Relaxed structures from a DFT study of one Pd atom on free-standing monolayer h-BN with a single B vacancy, at 6% biaxial tension

They can include metastable forms and reference structures, such as a clean host or a free molecule. Learned potentials proposed many of the starting structures, and made any amorphous part.

A slab (B35N36Pd, net moment 1 μB), relaxed in r2SCAN+rVV10:
72
Lattice="15.8962 0 0 -7.9481 13.7665 0 0 0 14" pbc="T T F"
B 2.733 0.003 6.615
B 5.332 0.006 6.572
B 7.946 0.001 6.571
N 5.317 1.536 6.579
N 7.952 1.53 6.575
N 10.591 1.526 6.581
N 13.248 1.528 6.613
N 2.678 1.556 6.61
B 3.994 2.31 6.587
B 6.635 2.299 6.577
B 9.276 2.294 6.578
B 11.925 2.292 6.592
B -1.327 2.389 6.61
B 1.367 2.418 6.613
N 3.991 3.843 6.577
N 6.633 3.825 6.577
N 9.276 3.822 6.579
N 11.922 3.83 6.581
N -1.339 3.9 6.571
N 1.361 3.919 6.568
B -2.662 4.623 6.571
B 0.007 4.646 6.568
B 2.675 4.637 6.568
B 5.31 4.593 6.575
B 7.954 4.586 6.577
B 10.599 4.586 6.578
N -2.656 6.139 6.569
N 2.657 6.145 6.568
N 5.302 6.117 6.573
N 7.952 6.11 6.577
N 10.599 6.114 6.575
N -0.001 6.154 6.566
B -1.33 6.902 6.567
B 1.325 6.902 6.567
B 3.974 6.883 6.569
B 6.625 6.873 6.575
B 9.274 6.872 6.577
B 11.919 6.884 6.571
N -3.968 8.403 6.571
N -1.329 8.421 6.568
N 1.314 8.418 6.567
N 3.954 8.391 6.568
N 6.615 8.39 6.577
N 9.276 8.395 6.58
B 5.268 9.13 6.569
B 10.608 9.148 6.572
B -2.648 9.174 6.569
B -0.008 9.181 6.568
B 2.631 9.166 6.567
B 7.944 9.155 6.588
N 5.231 10.627 6.568
N -5.265 10.664 6.575
N -2.639 10.701 6.57
N -0.01 10.705 6.568
N 2.615 10.688 6.566
N 7.938 10.673 6.61
B 3.924 11.436 6.568
B 6.532 11.376 6.612
B 9.311 11.402 6.615
B -3.948 11.457 6.574
B -1.322 11.471 6.569
B 1.304 11.466 6.567
N -3.917 12.995 6.575
N -1.314 13.001 6.57
N 1.301 12.995 6.569
N 3.896 12.974 6.57
B 5.21 13.717 6.61
B 2.61 13.758 6.571
N 0.039 1.842 6.686
N 6.363 12.811 6.686
N -6.406 12.881 6.691
Pd 15.892 0.004 7.434

A slab (B35N36Pd, net moment 1 μB), relaxed in r2SCAN+rVV10:
72
Lattice="15.8962 0 0 -7.9481 13.7665 0 0 0 14" pbc="T T F"
B 7.948 0.001 6.572
B 10.564 0.005 6.573
B 13.164 0.002 6.616
N 2.645 1.528 6.615
N 5.302 1.526 6.583
N 7.942 1.529 6.576
N 10.578 1.535 6.58
N 13.219 1.555 6.611
B 3.968 2.292 6.594
B 6.618 2.294 6.579
B 9.26 2.298 6.577
B 11.902 2.309 6.588
B -1.366 2.42 6.613
B 1.323 2.394 6.612
N 3.972 3.83 6.583
N 6.617 3.821 6.58
N 9.261 3.824 6.578
N 11.904 3.842 6.578
N -1.363 3.922 6.569
N 1.337 3.904 6.572
B -2.677 4.638 6.569
B -0.009 4.649 6.57
B 2.659 4.625 6.573
B 5.295 4.586 6.579
B 7.94 4.585 6.578
B 10.585 4.592 6.576
N -2.66 6.146 6.569
N 2.654 6.141 6.571
N 5.295 6.114 6.576
N 7.942 6.109 6.578
N 10.592 6.116 6.574
N -0.002 6.156 6.568
B -1.328 6.904 6.568
B 1.328 6.903 6.569
B 3.974 6.884 6.572
B 6.62 6.871 6.577
B 9.269 6.871 6.576
B 11.92 6.883 6.57
N -3.957 8.392 6.569
N -1.317 8.419 6.568
N 1.326 8.422 6.569
N 3.966 8.403 6.571
N 6.618 8.393 6.58
N 9.279 8.389 6.578
B -5.272 9.13 6.57
B 5.285 9.146 6.573
B -2.635 9.167 6.568
B 0.005 9.182 6.568
B 2.645 9.175 6.57
B 7.95 9.152 6.588
N -5.236 10.627 6.569
N -2.62 10.689 6.568
N 0.007 10.706 6.569
N 2.636 10.701 6.571
N 5.263 10.661 6.576
N 7.955 10.669 6.611
B -6.539 11.373 6.614
B -3.929 11.436 6.57
B 6.582 11.399 6.616
B -1.308 11.466 6.569
B 1.319 11.472 6.57
B 3.946 11.456 6.575
N -3.902 12.974 6.572
N -1.305 12.996 6.571
N 1.311 13.001 6.571
N 3.917 12.994 6.576
B -5.216 13.719 6.612
B -2.615 13.759 6.573
N -0.039 1.849 6.687
N -6.372 12.81 6.687
N 6.408 12.875 6.692
Pd 0.004 0.002 7.433
